Relaxed structures: P4/mmm K2PdCl4(100) on F-43m GaAs(111)B

4 cells of K2PdCl4(100) on 8 of GaAs(111)B, with [001] along [10-1]; the film is strained by −0.4% and −1.2% in the plane and +0.5% along its normal. The learned potential PET-MAD placed the film on the substrate, for up to three pairs of terminations. DFT then relaxed up to 6 Å on each side of the interface, with the rest of the substrate held and the rest of the film rigid, and the same atoms of each slab alone.

The interface (56 As, 48 Cl, 56 Ga, 24 K and 12 Pd atoms), relaxed in r2SCAN+rVV10:
196
Lattice="7.9899 0 0 0 13.8389 0 0 0 56" pbc="T T F"
Ga 3.992 2.481 6.844
Ga 2.153 5.671 6.84
Ga 5.836 5.673 6.844
Ga 7.987 9.4 6.844
Ga 1.841 12.592 6.844
Ga 6.148 12.59 6.84
As 7.987 0.291 6.928
As 1.741 3.31 6.925
As 6.244 3.308 6.926
As 3.992 7.21 6.928
As 2.249 10.227 6.926
As 5.736 10.229 6.925
As 0 6.915 6.988
As 3.995 13.834 6.988
Ga 0.002 0.004 9.409
Ga 1.993 3.455 9.406
Ga 5.999 3.454 9.409
Ga 3.997 6.924 9.409
Ga 2.004 10.374 9.409
Ga 5.988 10.374 9.406
Ga 3.998 -0.001 9.484
Ga 0.003 6.918 9.484
As 1.993 1.155 10.273
As 6.001 1.155 10.274
As 0.002 4.604 10.273
As 3.996 4.611 10.263
As 2.006 8.074 10.274
As 5.988 8.075 10.273
As 0.001 11.53 10.263
As 3.997 11.524 10.273
Ga 1.998 1.153 12.71
Ga 5.992 1.153 12.71
Ga 0 4.613 12.71
Ga 3.995 4.613 12.71
Ga 1.998 8.073 12.71
Ga 5.992 8.073 12.71
Ga 0 11.532 12.71
Ga 3.995 11.532 12.71
As 0 2.307 13.526
As 3.995 2.307 13.526
As 1.998 5.766 13.526
As 5.992 5.766 13.526
As 0 9.226 13.526
As 3.995 9.226 13.526
As 1.998 12.686 13.526
As 5.992 12.686 13.526
Ga 0 2.307 15.972
Ga 3.995 2.307 15.972
Ga 1.998 5.766 15.972
Ga 5.992 5.766 15.972
Ga 0 9.226 15.972
Ga 3.995 9.226 15.972
Ga 1.998 12.686 15.972
Ga 5.992 12.686 15.972
As 0 0 16.788
As 3.995 0 16.788
As 1.998 3.46 16.788
As 5.992 3.46 16.788
As 0 6.919 16.788
As 3.995 6.919 16.788
As 1.998 10.379 16.788
As 5.992 10.379 16.788
Ga 0 0 19.234
Ga 3.995 0 19.234
Ga 1.998 3.46 19.234
Ga 5.992 3.46 19.234
Ga 0 6.919 19.234
Ga 3.995 6.919 19.234
Ga 1.998 10.379 19.234
Ga 5.992 10.379 19.234
As 1.998 1.153 20.049
As 5.992 1.153 20.049
As 0 4.613 20.049
As 3.995 4.613 20.049
As 1.998 8.073 20.049
As 5.992 8.073 20.049
As 0 11.532 20.049
As 3.995 11.532 20.049
Ga 1.998 1.153 22.496
Ga 5.992 1.153 22.496
Ga 0 4.613 22.496
Ga 3.995 4.613 22.496
Ga 1.998 8.073 22.496
Ga 5.992 8.073 22.496
Ga 0 11.532 22.496
Ga 3.995 11.532 22.496
As 1.996 5.766 23.155
As 7.988 9.227 23.207
As 3.994 2.313 23.339
As 5.979 5.764 23.317
As 1.998 12.677 23.272
As 5.994 12.673 23.279
As 0.012 2.321 23.386
As 3.998 9.225 23.484
Ga 1.874 5.757 25.517
Ga 7.98 9.087 25.595
Ga 1.992 12.785 25.727
Ga 6.034 12.782 25.735
Ga 4.127 2.314 25.84
Ga 6.06 5.639 25.773
Ga 7.896 2.316 25.927
Ga 3.979 9.181 26.114
As 2.057 3.528 26.584
As 3.882 6.74 26.604
As 0.033 6.889 26.588
As 1.867 10.425 26.564
As 0.039 13.833 26.649
As 3.992 13.822 26.586
As 6.148 10.405 26.653
As 5.992 3.475 26.896
Ga 2.687 5.253 28.281
Ga 0.103 10.526 28.305
K 5.983 0.165 29.064
K 6.231 6.724 29.117
Cl 0.934 5.396 29.908
Cl 0.238 8.815 30.011
Cl 0.14 12.123 30.185
Cl 4.159 4.968 30.297
Cl 3.954 8.34 30.292
Cl 0.155 1.689 30.403
Cl 4.016 12.076 30.374
Cl 3.852 1.523 30.496
Pd 0.487 6.952 31.706
Pd 3.985 6.695 31.92
K 6.032 10.241 31.932
Pd 0.142 13.778 31.947
K 2.114 10.293 32.013
K 6.053 3.159 32.102
K 2.058 3.266 32.15
Pd 3.981 13.668 32.054
Cl 0.085 5.214 33.31
Cl 4.031 8.321 33.548
Cl 0.075 8.469 33.47
Cl 0.07 12.052 33.515
Cl 4.08 5.086 33.589
Cl 4.037 1.433 33.733
Cl 0.076 1.473 33.705
Cl 4.096 11.99 33.658
K 2.067 6.694 35.444
K 6.061 6.694 35.444
K 2.067 13.614 35.444
K 6.061 13.614 35.444
Cl 0.069 1.403 37.319
Cl 4.064 1.403 37.319
Cl 0.069 5.066 37.319
Cl 4.064 5.066 37.319
Cl 0.069 8.323 37.319
Cl 4.064 8.323 37.319
Cl 0.069 11.985 37.319
Cl 4.064 11.985 37.319
K 2.067 3.234 38.962
K 6.061 3.234 38.962
Pd 0.069 6.694 38.962
Pd 4.064 6.694 38.962
K 2.067 10.154 38.962
K 6.061 10.154 38.962
Pd 0.069 13.614 38.962
Pd 4.064 13.614 38.962
Cl 0.069 1.404 40.606
Cl 4.064 1.404 40.606
Cl 0.069 5.066 40.605
Cl 4.064 5.066 40.605
Cl 0.069 8.323 40.606
Cl 4.064 8.323 40.606
Cl 0.069 11.985 40.605
Cl 4.064 11.985 40.605
K 2.067 6.694 42.48
K 6.061 6.694 42.48
K 2.067 13.614 42.48
K 6.061 13.614 42.48
Cl 0.056 1.405 44.337
Cl 4.079 1.403 44.339
Cl 0.054 5.065 44.336
Cl 4.078 5.062 44.335
Cl 0.056 8.325 44.337
Cl 4.079 8.322 44.339
Cl 0.054 11.985 44.336
Cl 4.078 11.982 44.335
K 2.063 3.236 45.923
K 2.063 10.156 45.923
K 6.063 3.234 45.998
Pd 0.057 6.694 45.988
Pd 4.077 6.691 45.988
K 6.063 10.154 45.998
Pd 0.057 13.613 45.988
Pd 4.077 13.611 45.988
Cl 0.075 1.425 47.619
Cl 4.062 1.421 47.622
Cl 0.065 5.049 47.625
Cl 4.054 5.042 47.623
Cl 0.075 8.345 47.619
Cl 4.062 8.341 47.622
Cl 0.065 11.969 47.625
Cl 4.054 11.961 47.623
K 2.066 6.694 49.128
K 2.066 13.614 49.128

The strained slab of P4/mmm K2PdCl4(100) alone (48 Cl, 24 K and 12 Pd atoms), relaxed in r2SCAN+rVV10:
84
Lattice="7.9899 0 0 0 13.8389 0 0 0 33.6" pbc="T T F"
K 6.053 6.682 6.641
K 6.05 13.602 6.636
Cl 0.065 1.411 8.135
Cl 4.064 1.416 8.141
Cl 0.053 5.025 8.136
Cl 4.054 5.029 8.134
Cl 0.068 8.326 8.139
Cl 4.063 8.335 8.139
Cl 0.053 11.945 8.133
Cl 4.056 11.952 8.134
K 2.057 3.222 9.76
K 6.05 3.222 9.844
Pd 0.079 6.675 9.771
Pd 4.047 6.683 9.769
K 2.058 10.143 9.76
K 6.058 10.141 9.838
Pd 0.079 13.597 9.766
Pd 4.047 13.6 9.769
Cl 0.075 1.384 11.42
Cl 4.04 1.389 11.423
Cl 0.075 5.048 11.426
Cl 4.041 5.053 11.423
Cl 0.078 8.303 11.423
Cl 4.043 8.309 11.423
Cl 0.076 11.968 11.42
Cl 4.043 11.97 11.421
K 2.058 6.678 13.28
K 6.053 6.678 13.28
K 2.058 13.597 13.28
K 6.053 13.597 13.28
Cl 0.061 1.387 15.155
Cl 4.056 1.387 15.155
Cl 0.061 5.049 15.155
Cl 4.056 5.049 15.155
Cl 0.061 8.306 15.155
Cl 4.056 8.306 15.155
Cl 0.061 11.969 15.155
Cl 4.056 11.969 15.155
K 2.058 3.218 16.798
K 6.053 3.218 16.798
Pd 0.061 6.678 16.798
Pd 4.056 6.678 16.798
K 2.058 10.137 16.798
K 6.053 10.137 16.798
Pd 0.061 13.597 16.798
Pd 4.056 13.597 16.798
Cl 0.061 1.387 18.441
Cl 4.056 1.387 18.441
Cl 0.061 5.049 18.441
Cl 4.056 5.049 18.441
Cl 0.061 8.306 18.441
Cl 4.056 8.306 18.441
Cl 0.061 11.968 18.441
Cl 4.056 11.968 18.441
K 2.058 6.678 20.316
K 6.053 6.678 20.316
K 2.058 13.597 20.316
K 6.053 13.597 20.316
Cl 0.048 1.388 22.173
Cl 4.071 1.386 22.174
Cl 0.046 5.049 22.172
Cl 4.07 5.046 22.171
Cl 0.048 8.308 22.173
Cl 4.071 8.306 22.174
Cl 0.046 11.968 22.172
Cl 4.07 11.965 22.171
K 2.055 3.219 23.759
K 6.054 3.218 23.833
Pd 0.048 6.677 23.824
Pd 4.068 6.675 23.824
K 2.055 10.139 23.759
K 6.054 10.137 23.833
Pd 0.048 13.596 23.824
Pd 4.068 13.594 23.824
Cl 0.067 1.408 25.454
Cl 4.053 1.405 25.458
Cl 0.057 5.032 25.461
Cl 4.046 5.025 25.459
Cl 0.067 8.328 25.454
Cl 4.053 8.324 25.458
Cl 4.046 11.944 25.459
Cl 0.057 11.952 25.461
K 2.057 6.678 26.964
K 2.057 13.597 26.964

The interface (56 As, 48 Cl, 56 Ga, 24 K and 12 Pd atoms), relaxed in r2SCAN+rVV10:
196
Lattice="7.9899 0 0 0 13.8389 0 0 0 60.48" pbc="T T F"
As 5.987 5.761 7.529
As 1.992 12.681 7.529
Ga 5.987 3.704 9.087
Ga 4.208 6.794 9.096
Ga 7.767 6.79 9.098
Ga 1.992 10.624 9.087
Ga 0.213 13.713 9.096
Ga 3.772 13.71 9.098
As 5.984 1.148 9.616
As 1.989 8.068 9.616
Ga 1.994 3.463 9.971
Ga 5.989 10.382 9.971
As 1.994 1.129 10.235
As 4.017 4.624 10.239
As 7.96 4.619 10.236
As 5.988 8.049 10.235
As 0.022 11.543 10.239
As 3.965 11.538 10.236
Ga 5.992 1.155 12.333
Ga 1.997 8.075 12.333
Ga 1.997 1.166 12.657
Ga 0.011 4.606 12.657
Ga 3.985 4.607 12.66
Ga 5.992 8.085 12.657
Ga 4.006 11.526 12.657
Ga 7.98 11.526 12.66
As 0 2.307 13.391
As 3.995 2.307 13.391
As 1.998 5.766 13.391
As 5.992 5.766 13.391
As 0 9.226 13.391
As 3.995 9.226 13.391
As 1.998 12.686 13.391
As 5.992 12.686 13.391
Ga 0 2.307 15.838
Ga 3.995 2.307 15.838
Ga 1.998 5.766 15.838
Ga 5.992 5.766 15.838
Ga 0 9.226 15.838
Ga 3.995 9.226 15.838
Ga 1.998 12.686 15.838
Ga 5.992 12.686 15.838
As 0 0 16.653
As 3.995 0 16.653
As 1.998 3.46 16.653
As 5.992 3.46 16.653
As 0 6.919 16.653
As 3.995 6.919 16.653
As 1.998 10.379 16.653
As 5.992 10.379 16.653
Ga 0 0 19.099
Ga 3.995 0 19.099
Ga 1.998 3.46 19.099
Ga 5.992 3.46 19.099
Ga 0 6.919 19.099
Ga 3.995 6.919 19.099
Ga 1.998 10.379 19.099
Ga 5.992 10.379 19.099
As 1.998 1.153 19.915
As 5.992 1.153 19.915
As 0 4.613 19.915
As 3.995 4.613 19.915
As 1.998 8.073 19.915
As 5.992 8.073 19.915
As 0 11.532 19.915
As 3.995 11.532 19.915
Ga 1.998 1.153 22.361
Ga 5.992 1.153 22.361
Ga 0 4.613 22.361
Ga 3.995 4.613 22.361
Ga 1.998 8.073 22.361
Ga 5.992 8.073 22.361
Ga 0 11.532 22.361
Ga 3.995 11.532 22.361
As 0 2.307 23.177
As 3.995 2.307 23.177
As 1.998 5.766 23.177
As 5.992 5.766 23.177
As 0 9.226 23.177
As 3.995 9.226 23.177
As 1.998 12.686 23.177
As 5.992 12.686 23.177
Ga 7.987 2.288 25.625
Ga 2.017 5.777 25.621
Ga 5.965 5.778 25.623
Ga 3.991 9.2 25.624
Ga 7.987 9.229 25.645
Ga 1.981 12.696 25.622
Ga 6.001 12.697 25.622
Ga 3.991 2.31 25.65
As 3.99 6.918 26.431
As 7.986 6.882 26.437
As 5.954 10.399 26.447
As 7.986 13.834 26.401
As 1.961 3.482 26.457
As 6.021 3.482 26.455
As 2.029 10.398 26.451
As 3.99 13.807 26.465
Ga 2.446 3.213 28.847
Ga 5.527 3.215 28.841
Ga 7.984 7.439 28.817
Ga 1.547 10.122 28.838
Ga 6.43 10.123 28.833
Ga 7.984 13.829 28.823
Ga 3.98 0.5 28.864
Ga 3.982 6.891 28.866
As 1.911 1.118 29.914
As 6.057 1.114 29.898
As 2.051 8.035 29.925
As 5.919 8.035 29.912
As 7.983 11.602 29.927
As 3.988 4.676 29.978
K 7.91 8.996 32.644
K 7.903 2.023 32.708
Cl 1.956 0.379 34.124
Cl 5.851 0.38 34.121
Cl 1.961 3.676 34.108
Cl 5.847 3.676 34.105
Cl 1.942 7.313 34.108
Cl 5.869 7.315 34.099
Cl 1.961 10.604 34.117
Cl 5.854 10.604 34.109
Pd 1.943 2.033 35.744
Pd 5.861 2.033 35.742
K 3.903 5.502 35.743
Pd 1.938 8.954 35.742
Pd 5.868 8.954 35.735
K 7.896 5.493 35.751
K 3.904 12.41 35.767
K 7.897 12.409 35.761
Cl 1.907 0.41 37.398
Cl 5.893 0.411 37.397
Cl 1.91 3.664 37.389
Cl 5.89 3.663 37.388
Cl 1.905 7.325 37.39
Cl 5.894 7.326 37.384
Cl 1.908 10.577 37.396
Cl 5.893 10.576 37.391
K 3.899 2.034 39.255
K 7.894 2.034 39.255
K 3.899 8.954 39.255
K 7.894 8.954 39.255
Cl 1.902 0.406 41.13
Cl 5.897 0.406 41.13
Cl 1.902 3.663 41.13
Cl 5.897 3.663 41.13
Cl 1.902 7.325 41.13
Cl 5.897 7.325 41.13
Cl 1.902 10.582 41.13
Cl 5.897 10.582 41.13
Pd 1.902 2.034 42.774
Pd 5.897 2.034 42.774
K 3.899 5.494 42.774
K 7.894 5.494 42.774
Pd 1.902 8.954 42.774
Pd 5.897 8.954 42.774
K 3.899 12.413 42.774
K 7.894 12.413 42.774
Cl 1.902 0.405 44.417
Cl 5.897 0.405 44.417
Cl 1.902 3.663 44.417
Cl 5.897 3.663 44.417
Cl 1.902 7.325 44.417
Cl 5.897 7.325 44.417
Cl 1.902 10.582 44.417
Cl 5.897 10.582 44.417
K 3.899 2.034 46.292
K 7.894 2.034 46.292
K 3.899 8.954 46.292
K 7.894 8.954 46.292
Cl 1.887 0.405 48.148
Cl 5.911 0.402 48.147
Cl 1.889 3.664 48.149
Cl 1.887 7.325 48.148
Cl 5.911 7.322 48.147
Cl 1.889 10.584 48.149
Cl 5.912 3.662 48.15
Cl 5.912 10.582 48.15
K 3.896 5.495 49.735
K 3.896 12.415 49.735
Pd 1.889 2.034 49.8
Pd 5.909 2.031 49.8
K 7.895 5.494 49.809
Pd 1.889 8.953 49.8
Pd 5.909 8.951 49.8
K 7.895 12.413 49.809
Cl 1.898 0.389 51.437
Cl 5.887 0.381 51.435
Cl 1.908 3.684 51.43
Cl 5.895 3.68 51.434
Cl 1.898 7.308 51.437
Cl 5.887 7.301 51.435
Cl 1.908 10.604 51.43
Cl 5.895 10.6 51.434
K 3.898 2.034 52.94
K 3.898 8.953 52.94
